Relaxed crystal structures

Nb5H4 (Cccm), relaxed in r2SCAN:
{"group": "Cccm", "cell": {"a": 17.309, "b": 4.807, "c": 4.869}, "sites": [["Nb", "4e", 0.25, 0.25, 0], ["Nb", "8l", 0.0478, 0.2381, 0], ["Nb", "8l", 0.1479, 0.7484, 0], ["H", "8g", 0.1987, 0, 0.25], ["H", "8g", 0.4049, 0, 0.25]]}

Zr5H8 (I4/m), relaxed in r2SCAN:
{"group": "I4/m", "cell": {"a": 7.526, "c": 4.804}, "sites": [["Zr", "2a", 0, 0, 0], ["Zr", "8h", 0.1899, 0.4039, 0], ["H", "16i", 0.0997, 0.1997, 0.2514]]}

Zr5H8 (I4/m), relaxed in PBEsol:
{"group": "I4/m", "cell": {"a": 7.45, "c": 4.788}, "sites": [["Zr", "2a", 0, 0, 0], ["Zr", "8h", 0.1898, 0.4037, 0], ["H", "16i", 0.1001, 0.1997, 0.2521]]}
